Relaxed structures from a DFT study of the reaction CH3* + H* → CH4(g) (recombinative desorption) at two neighbouring top atoms (Ga-CH3 and Ga-H) on otherwise H-covered GaN(0001)

They can include metastable forms and reference structures, such as a clean host or a free molecule. Learned potentials proposed many of the starting structures, and made any amorphous part.

A slab (B3CF9Ga48H20N48), relaxed in r2SCAN+rVV10 with the first 45 atoms held:
129
Lattice="11.0051 0 0 -5.5026 9.5307 0 0 0 27.5" pbc="T T F"
F 3.091 1.156 6
F 8.459 2.099 6
F -0.544 3.099 6
F -2.412 4.332 6
F 2.956 5.276 6
F 4.958 6.276 6
F 3.091 7.509 6
F -2.546 8.453 6
F -0.544 9.453 6
B 3.668 0 6.457
B -1.834 3.177 6.457
B 3.668 6.354 6.457
H 9.171 0 6.987
H 0.917 1.588 6.987
H 6.42 1.588 6.987
H 3.668 3.177 6.987
H 0.917 4.765 6.987
H 6.42 4.765 6.987
H -1.834 6.354 6.987
H -4.585 7.942 6.987
H 0.917 7.942 6.987
N 3.668 0 7.997
N 9.171 0 7.997
N 0.917 1.588 7.997
N 6.42 1.588 7.997
N -1.834 3.177 7.997
N 3.668 3.177 7.997
N 0.917 4.765 7.997
N 6.42 4.765 7.997
N -1.834 6.354 7.997
N 3.668 6.354 7.997
N -4.585 7.942 7.997
N 0.917 7.942 7.997
Ga 1.834 0 8.635
Ga 7.337 0 8.635
Ga -0.917 1.588 8.635
Ga 4.586 1.588 8.635
Ga 1.834 3.177 8.635
Ga 7.337 3.177 8.635
Ga -0.917 4.765 8.635
Ga 4.585 4.765 8.635
Ga -3.668 6.354 8.635
Ga 1.834 6.354 8.635
Ga -0.917 7.942 8.635
Ga 4.585 7.942 8.635
N 1.83 0 10.58
N 7.336 0 10.566
N -0.914 1.585 10.579
N 4.587 1.593 10.58
N 1.835 3.177 10.566
N 7.332 3.177 10.579
N -0.915 4.769 10.579
N 4.587 4.761 10.58
N -3.669 6.354 10.565
N 1.83 6.353 10.58
N -0.915 7.939 10.579
N 4.587 7.945 10.579
Ga 3.669 0.001 11.225
Ga 9.17 0 11.224
Ga 0.919 1.59 11.227
Ga 6.419 1.587 11.226
Ga -1.834 3.177 11.222
Ga 3.667 3.177 11.229
Ga 0.918 4.764 11.227
Ga 6.42 4.767 11.226
Ga -1.835 6.354 11.224
Ga 3.669 6.353 11.225
Ga -4.585 7.942 11.225
Ga 0.918 7.943 11.225
N 3.669 0.001 13.19
N 9.164 -0.001 13.159
N 0.921 1.595 13.163
N 6.422 1.582 13.162
N -1.835 3.177 13.185
N 3.662 3.177 13.166
N 0.921 4.758 13.163
N 6.422 4.772 13.161
N -1.841 6.355 13.159
N 3.669 6.353 13.189
N -4.582 7.938 13.161
N 0.92 7.946 13.161
Ga 1.807 0.001 13.805
Ga 4.599 1.613 13.812
Ga 10.101 1.565 13.801
Ga 7.309 3.177 13.802
Ga 4.6 4.741 13.811
Ga -0.904 4.789 13.801
Ga 1.807 6.353 13.806
Ga -0.903 7.919 13.804
Ga 4.599 7.966 13.804
Ga 1.835 3.177 13.862
Ga -3.668 6.355 13.851
Ga 1.834 9.529 13.851
N 1.811 0.001 15.765
N 4.599 1.609 15.773
N 10.095 1.567 15.758
N 1.833 3.176 15.773
N 7.311 3.177 15.76
N 4.6 4.745 15.769
N -0.909 4.787 15.758
N -3.667 6.357 15.759
N 1.811 6.352 15.765
N -0.904 7.921 15.763
N 4.598 7.964 15.762
N 1.836 9.527 15.759
Ga 3.67 0.001 16.042
Ga 9.169 3.177 16.035
Ga 3.67 6.353 16.041
Ga 0.922 1.609 16.516
Ga 6.437 1.564 16.514
Ga 0.923 4.744 16.517
Ga 6.437 4.79 16.514
Ga -1.859 6.354 16.517
Ga -4.573 7.921 16.518
Ga 0.93 7.963 16.518
Ga 3.643 9.53 16.517
Ga 3.646 3.179 16.553
H 0.872 1.566 18.062
H 6.457 1.578 18.062
H 0.874 4.784 18.063
H 6.452 4.774 18.062
H -1.829 6.355 18.064
H 0.915 7.939 18.066
H 6.417 7.945 18.066
H 3.674 9.529 18.064
C 3.683 3.195 18.511
H 3.117 2.355 18.917
H 4.705 3.139 18.882
H 3.225 4.108 18.897

A slab (B3F9Ga48H16N48), relaxed in r2SCAN+rVV10 with the first 45 atoms held:
124
Lattice="11.0051 0 0 -5.5026 9.5307 0 0 0 27.5" pbc="T T F"
F 3.091 1.156 6
F 8.459 2.099 6
F -0.544 3.099 6
F -2.412 4.332 6
F 2.956 5.276 6
F 4.958 6.276 6
F 3.091 7.509 6
F -2.546 8.453 6
F -0.544 9.453 6
B 3.668 0 6.457
B -1.834 3.177 6.457
B 3.668 6.354 6.457
H 9.171 0 6.987
H 0.917 1.588 6.987
H 6.42 1.588 6.987
H 3.668 3.177 6.987
H 0.917 4.765 6.987
H 6.42 4.765 6.987
H -1.834 6.354 6.987
H -4.585 7.942 6.987
H 0.917 7.942 6.987
N 3.668 0 7.997
N 9.171 0 7.997
N 0.917 1.588 7.997
N 6.42 1.588 7.997
N -1.834 3.177 7.997
N 3.668 3.177 7.997
N 0.917 4.765 7.997
N 6.42 4.765 7.997
N -1.834 6.354 7.997
N 3.668 6.354 7.997
N -4.585 7.942 7.997
N 0.917 7.942 7.997
Ga 1.834 0 8.635
Ga 7.337 0 8.635
Ga -0.917 1.588 8.635
Ga 4.586 1.588 8.635
Ga 1.834 3.177 8.635
Ga 7.337 3.177 8.635
Ga -0.917 4.765 8.635
Ga 4.585 4.765 8.635
Ga -3.668 6.354 8.635
Ga 1.834 6.354 8.635
Ga -0.917 7.942 8.635
Ga 4.585 7.942 8.635
N 7.338 0.001 10.566
N 4.589 1.593 10.584
N 10.089 1.585 10.577
N 1.834 3.177 10.57
N 7.336 3.176 10.581
N -0.92 4.769 10.577
N 4.588 4.761 10.586
N -3.667 6.353 10.565
N 1.829 6.357 10.578
N -0.915 7.937 10.578
N 4.586 7.947 10.578
N -3.674 9.529 10.576
Ga 9.171 0.003 11.231
Ga 0.912 1.584 11.226
Ga 6.426 1.588 11.225
Ga -1.83 3.174 11.233
Ga 3.666 3.176 11.229
Ga 0.911 4.77 11.217
Ga 6.427 4.766 11.225
Ga -1.835 6.354 11.231
Ga 3.667 6.358 11.219
Ga 0.916 7.947 11.229
Ga 6.419 7.94 11.226
Ga -1.838 9.526 11.218
N 0.905 4.774 13.148
N 9.168 0.001 13.164
N 0.913 1.586 13.156
N 6.435 1.584 13.165
N -1.827 3.174 13.194
N 3.663 3.173 13.186
N 6.432 4.769 13.166
N -1.841 6.359 13.167
N 3.665 6.356 13.187
N 6.421 7.932 13.155
N 0.919 7.953 13.164
N -1.837 9.525 13.179
Ga 4.612 1.576 13.766
Ga 1.786 3.179 13.821
Ga 7.326 3.176 13.82
Ga -0.913 4.79 13.815
Ga 4.612 4.763 13.77
Ga 1.8 6.357 13.804
Ga -0.905 7.923 13.819
Ga 4.604 7.972 13.805
Ga -3.703 9.528 13.828
Ga -0.897 1.558 13.855
Ga -3.666 6.361 13.861
Ga 1.845 9.528 13.863
N 1.803 3.221 15.741
N 7.336 0.005 15.771
N -0.897 1.555 15.8
N 4.608 1.587 15.774
N 7.326 3.181 15.778
N -0.906 4.79 15.773
N 4.609 4.757 15.787
N 7.337 6.34 15.769
N 1.807 6.372 15.758
N -0.898 7.93 15.777
N 4.6 7.958 15.758
N -3.696 9.501 15.758
Ga 3.655 6.376 16.042
Ga -1.802 3.159 16.075
Ga 3.618 3.163 16.091
Ga -1.87 9.514 16.092
Ga 9.164 0.006 16.534
Ga 6.467 1.572 16.531
Ga 0.921 4.769 16.529
Ga 6.467 4.783 16.539
Ga -1.856 6.358 16.525
Ga -4.571 7.924 16.524
Ga 0.931 7.976 16.531
Ga 0.986 1.591 16.889
H 6.384 1.611 18.077
H 6.391 4.738 18.084
H 0.95 4.848 18.073
H -1.835 6.358 18.073
H 0.919 7.94 18.077
H 6.387 7.873 18.069
H 3.629 9.452 18.078

A slab (B3F9Ga48H16N48), relaxed in r2SCAN+rVV10 with the first 45 atoms held:
124
Lattice="11.0051 0 0 -5.5026 9.5307 0 0 0 27.5" pbc="T T F"
F 3.091 1.156 6
F 8.459 2.099 6
F -0.544 3.099 6
F -2.412 4.332 6
F 2.956 5.276 6
F 4.958 6.276 6
F 3.091 7.509 6
F -2.546 8.453 6
F -0.544 9.453 6
B 3.668 0 6.457
B -1.834 3.177 6.457
B 3.668 6.354 6.457
H 9.171 0 6.987
H 0.917 1.588 6.987
H 6.42 1.588 6.987
H 3.668 3.177 6.987
H 0.917 4.765 6.987
H 6.42 4.765 6.987
H -1.834 6.354 6.987
H -4.585 7.942 6.987
H 0.917 7.942 6.987
N 3.668 0 7.997
N 9.171 0 7.997
N 0.917 1.588 7.997
N 6.42 1.588 7.997
N -1.834 3.177 7.997
N 3.668 3.177 7.997
N 0.917 4.765 7.997
N 6.42 4.765 7.997
N -1.834 6.354 7.997
N 3.668 6.354 7.997
N -4.585 7.942 7.997
N 0.917 7.942 7.997
Ga 1.834 0 8.635
Ga 7.337 0 8.635
Ga -0.917 1.588 8.635
Ga 4.586 1.588 8.635
Ga 1.834 3.177 8.635
Ga 7.337 3.177 8.635
Ga -0.917 4.765 8.635
Ga 4.585 4.765 8.635
Ga -3.668 6.354 8.635
Ga 1.834 6.354 8.635
Ga -0.917 7.942 8.635
Ga 4.585 7.942 8.635
N 7.341 0.001 10.568
N 4.591 1.59 10.577
N 10.087 1.584 10.579
N 1.833 3.179 10.566
N 7.334 3.179 10.584
N -0.925 4.769 10.576
N 4.59 4.764 10.579
N 1.835 6.362 10.576
N 7.333 6.35 10.568
N -0.913 7.935 10.578
N 4.584 7.946 10.584
N -3.673 9.526 10.577
Ga 9.173 0.002 11.239
Ga 0.914 1.585 11.216
Ga 6.425 1.588 11.228
Ga -1.833 3.173 11.233
Ga 3.673 3.178 11.216
Ga 0.909 4.778 11.203
Ga 6.418 4.764 11.239
Ga -1.84 6.356 11.229
Ga 3.671 6.35 11.232
Ga 0.919 7.948 11.229
Ga 6.417 7.937 11.228
Ga -1.832 9.528 11.217
N 0.922 1.588 13.15
N 0.901 4.793 13.124
N 9.176 0.004 13.184
N 6.432 1.584 13.163
N -1.825 3.167 13.205
N 3.666 3.172 13.15
N 6.414 4.763 13.184
N 3.672 6.341 13.204
N -1.851 6.359 13.166
N 6.418 7.93 13.162
N 0.921 7.959 13.166
N -1.832 9.526 13.177
Ga -0.88 1.562 13.843
Ga 4.602 1.602 13.791
Ga 1.817 3.205 13.768
Ga 7.317 3.172 13.82
Ga 4.59 4.721 13.842
Ga -0.91 4.795 13.802
Ga 1.805 6.362 13.802
Ga -0.905 7.922 13.814
Ga 4.599 7.957 13.819
Ga -3.689 9.524 13.792
Ga 7.343 0.005 13.866
Ga 7.329 6.351 13.866
N 4.613 1.589 15.747
N 1.786 3.26 15.653
N -3.683 9.508 15.746
N 7.357 0.01 15.778
N -0.839 1.567 15.845
N 7.334 3.17 15.778
N 4.565 4.688 15.845
N -0.922 4.8 15.757
N 7.318 6.341 15.777
N 1.807 6.376 15.757
N -0.903 7.919 15.775
N 4.593 7.942 15.778
Ga -1.809 3.171 16.063
Ga 3.66 6.33 16.063
Ga -1.832 9.525 16.083
Ga 6.441 1.57 16.525
Ga 1.085 1.651 16.523
Ga 3.531 3.065 16.51
Ga 0.908 4.781 16.492
Ga 6.431 4.764 16.547
Ga -1.871 6.355 16.525
Ga 6.425 7.915 16.525
Ga 0.935 7.975 16.525
Ga 3.665 9.521 16.547
H 0.9 4.797 18.039
H 6.396 1.603 18.072
H 6.445 4.741 18.095
H -1.839 6.353 18.073
H 0.92 7.945 18.073
H -4.586 7.968 18.072
H 3.676 9.495 18.095

A slab (B3F9Ga48H16N48), relaxed in r2SCAN+rVV10 with the first 45 atoms held:
124
Lattice="11.0051 0 0 -5.5026 9.5307 0 0 0 27.5" pbc="T T F"
F 3.091 1.156 6
F 8.459 2.099 6
F -0.544 3.099 6
F -2.412 4.332 6
F 2.956 5.276 6
F 4.958 6.276 6
F 3.091 7.509 6
F -2.546 8.453 6
F -0.544 9.453 6
B 3.668 0 6.457
B -1.834 3.177 6.457
B 3.668 6.354 6.457
H 9.171 0 6.987
H 0.917 1.588 6.987
H 6.42 1.588 6.987
H 3.668 3.177 6.987
H 0.917 4.765 6.987
H 6.42 4.765 6.987
H -1.834 6.354 6.987
H -4.585 7.942 6.987
H 0.917 7.942 6.987
N 3.668 0 7.997
N 9.171 0 7.997
N 0.917 1.588 7.997
N 6.42 1.588 7.997
N -1.834 3.177 7.997
N 3.668 3.177 7.997
N 0.917 4.765 7.997
N 6.42 4.765 7.997
N -1.834 6.354 7.997
N 3.668 6.354 7.997
N -4.585 7.942 7.997
N 0.917 7.942 7.997
Ga 1.834 0 8.635
Ga 7.337 0 8.635
Ga -0.917 1.588 8.635
Ga 4.586 1.588 8.635
Ga 1.834 3.177 8.635
Ga 7.337 3.177 8.635
Ga -0.917 4.765 8.635
Ga 4.585 4.765 8.635
Ga -3.668 6.354 8.635
Ga 1.834 6.354 8.635
Ga -0.917 7.942 8.635
Ga 4.585 7.942 8.635
N 7.338 0 10.566
N -0.915 1.585 10.58
N 4.589 1.592 10.579
N 1.834 3.177 10.566
N 7.333 3.177 10.58
N -0.918 4.769 10.578
N 4.588 4.762 10.58
N 1.831 6.356 10.578
N 7.336 6.353 10.566
N -0.914 7.938 10.579
N 4.587 7.946 10.58
N -3.673 9.529 10.579
Ga 3.669 -0.001 11.222
Ga 9.17 0 11.229
Ga 0.917 1.588 11.224
Ga 6.422 1.588 11.227
Ga -1.834 3.176 11.226
Ga 3.669 3.177 11.224
Ga 0.915 4.768 11.22
Ga 6.42 4.766 11.229
Ga -1.837 6.355 11.228
Ga 3.669 6.353 11.226
Ga 0.918 7.945 11.228
Ga 6.419 7.94 11.227
N 9.167 0 13.167
N 0.921 1.592 13.161
N 6.426 1.583 13.162
N -1.831 3.175 13.192
N 3.664 3.176 13.161
N 0.915 4.77 13.152
N 6.422 4.769 13.167
N -1.843 6.356 13.164
N 3.668 6.35 13.192
N 6.421 7.934 13.162
N 0.92 7.951 13.164
N -1.834 9.53 13.185
Ga -0.9 1.564 13.814
Ga 4.601 1.608 13.802
Ga 1.829 3.186 13.831
Ga 7.312 3.176 13.81
Ga 4.599 4.738 13.814
Ga -0.905 4.791 13.806
Ga 1.806 6.356 13.806
Ga -0.904 7.92 13.81
Ga 4.598 7.963 13.81
Ga -3.693 9.527 13.801
Ga 7.338 0.001 13.859
Ga 7.335 6.353 13.859
N 1.818 3.206 15.74
N 7.342 0.001 15.769
N -0.899 1.564 15.785
N 4.608 1.598 15.762
N 7.319 3.176 15.768
N 4.598 4.737 15.785
N -0.91 4.791 15.764
N 7.333 6.35 15.769
N 1.808 6.361 15.763
N -0.904 7.919 15.769
N 4.595 7.957 15.768
N -3.688 9.516 15.763
Ga -1.827 3.177 16.05
Ga 3.664 6.348 16.05
Ga -1.833 9.528 16.058
Ga 0.965 1.617 16.53
Ga 6.44 1.568 16.525
Ga 3.62 3.15 16.53
Ga 0.921 4.759 16.521
Ga 6.436 4.781 16.53
Ga -1.862 6.355 16.524
Ga 6.427 7.915 16.525
Ga 0.93 7.967 16.524
Ga 3.647 9.524 16.53
H 6.426 1.595 18.072
H 0.897 4.8 18.067
H 6.434 4.755 18.078
H -1.831 6.355 18.071
H 0.915 7.94 18.071
H 6.411 7.94 18.072
H 3.671 9.513 18.078
